Relaxed structures: P63/mmc Tl(10-10) on P63/mmc AuSn(10-10)

5 cells of Tl(10-10) on 4 of AuSn(10-10), with [0001] along [0001]; the film is strained by +0.9% and −0.9% in the plane and +0.3% along its normal. The learned potential PET-MAD placed the film on the substrate, for up to three pairs of terminations. DFT then relaxed up to 6 Å on each side of the interface, with the rest of the substrate held and the rest of the film rigid, and the same atoms of each slab alone.

The interface (Au32Sn32Tl40), relaxed in r2SCAN+rVV10:
104
Lattice="0 5.5855 0 -17.3372 0 0 0 0 38.4" pbc="T T F"
Sn -17.318 1.395 6.588
Sn -12.983 1.395 6.588
Sn -8.649 1.395 6.588
Sn -4.315 1.395 6.588
Au -15.15 2.8 7.73
Au -10.816 2.8 7.73
Au -6.482 2.8 7.73
Au -2.148 2.8 7.73
Au -15.153 5.575 7.738
Au -10.818 5.575 7.738
Au -6.484 5.575 7.738
Au -2.15 5.575 7.738
Sn -17.319 4.188 8.844
Sn -12.985 4.188 8.844
Sn -8.65 4.188 8.844
Sn -4.316 4.188 8.844
Sn -15.17 1.397 10.226
Sn -10.835 1.397 10.226
Sn -6.501 1.397 10.226
Sn -2.167 1.397 10.226
Au -13.003 0 11.385
Au -8.669 0 11.385
Au -4.334 0 11.385
Au 0 0 11.385
Au -13.003 2.793 11.385
Au -8.669 2.793 11.385
Au -4.334 2.793 11.385
Au 0 2.793 11.385
Sn -15.17 4.189 12.636
Sn -10.836 4.189 12.636
Sn -6.501 4.189 12.636
Sn -2.167 4.189 12.636
Sn -13.003 1.396 13.887
Sn -8.669 1.396 13.887
Sn -4.334 1.396 13.887
Sn 0 1.396 13.887
Au -15.165 0.003 15.121
Au -10.835 0.002 15.133
Au -6.509 0.002 15.123
Au -2.167 0.003 15.114
Au -15.164 2.792 15.122
Au -10.837 2.793 15.133
Au -6.509 2.792 15.124
Au -2.168 2.792 15.114
Sn -4.335 4.191 16.323
Sn -0.001 4.191 16.324
Sn -13.005 4.192 16.355
Sn -8.668 4.189 16.357
Sn -15.164 1.399 17.621
Sn -10.839 1.399 17.632
Sn -6.513 1.398 17.622
Sn -2.167 1.398 17.611
Au -17.334 0.014 18.819
Au -4.338 0.015 18.815
Au -4.34 2.785 18.812
Au 0.001 2.786 18.815
Au -13.002 0.019 18.855
Au -8.678 0.019 18.854
Au -13.001 2.78 18.854
Au -8.677 2.778 18.859
Sn -15.179 4.192 19.988
Sn -10.842 4.194 20.003
Sn -6.497 4.195 19.979
Sn -2.167 4.192 19.967
Tl -14.204 1.403 21.566
Tl -10.771 1.404 21.628
Tl -7.354 1.405 21.565
Tl -3.874 1.411 21.568
Tl -0.365 1.409 21.572
Tl -12.642 4.2 22.764
Tl -8.977 4.201 22.756
Tl -16.141 4.202 22.928
Tl -5.49 4.203 22.921
Tl -2.142 4.218 23.003
Tl -15.856 1.414 24.719
Tl -12.41 1.412 24.713
Tl -8.951 1.413 24.712
Tl -5.487 1.414 24.734
Tl -1.995 1.425 24.743
Tl -14.153 4.208 25.825
Tl -10.721 4.207 25.772
Tl -7.289 4.207 25.823
Tl -3.81 4.211 25.889
Tl -0.293 4.213 25.894
Tl -14.151 1.417 27.797
Tl -10.684 1.417 27.797
Tl -7.216 1.417 27.797
Tl -3.749 1.417 27.797
Tl -0.281 1.417 27.797
Tl -15.879 4.209 28.764
Tl -12.412 4.209 28.764
Tl -8.944 4.209 28.764
Tl -5.477 4.209 28.764
Tl -2.01 4.209 28.764
Tl -15.888 1.417 30.823
Tl -12.421 1.417 30.823
Tl -8.954 1.417 30.823
Tl -5.486 1.417 30.823
Tl -2.019 1.417 30.823
Tl -14.151 4.211 31.775
Tl -10.684 4.211 31.775
Tl -7.216 4.211 31.775
Tl -3.749 4.211 31.775
Tl -0.281 4.211 31.775

The strained slab of P63/mmc Tl(10-10) alone (Tl40), relaxed in r2SCAN+rVV10:
40
Lattice="0 5.5855 0 -17.3372 0 0 0 0 23.04" pbc="T T F"
Tl -14.102 1.425 6.544
Tl -10.634 1.425 6.544
Tl -7.167 1.425 6.544
Tl -3.7 1.425 6.544
Tl -0.232 1.425 6.544
Tl -15.837 4.217 7.48
Tl -12.369 4.217 7.48
Tl -8.902 4.217 7.48
Tl -5.434 4.217 7.48
Tl -1.967 4.217 7.48
Tl -15.839 1.423 9.502
Tl -12.371 1.423 9.502
Tl -8.904 1.423 9.502
Tl -5.436 1.423 9.502
Tl -1.969 1.423 9.502
Tl -14.103 4.215 10.486
Tl -10.635 4.215 10.486
Tl -7.168 4.215 10.486
Tl -3.7 4.215 10.486
Tl -0.233 4.215 10.486
Tl -14.116 1.42 12.513
Tl -10.648 1.42 12.513
Tl -7.181 1.42 12.513
Tl -3.713 1.42 12.513
Tl -0.246 1.42 12.513
Tl -15.844 4.212 13.481
Tl -12.376 4.212 13.481
Tl -8.909 4.212 13.481
Tl -5.441 4.212 13.481
Tl -1.974 4.212 13.481
Tl -15.853 1.42 15.54
Tl -12.385 1.42 15.54
Tl -8.918 1.42 15.54
Tl -5.451 1.42 15.54
Tl -1.983 1.42 15.54
Tl -14.116 4.214 16.491
Tl -10.648 4.214 16.491
Tl -7.181 4.214 16.491
Tl -3.713 4.214 16.491
Tl -0.246 4.214 16.491
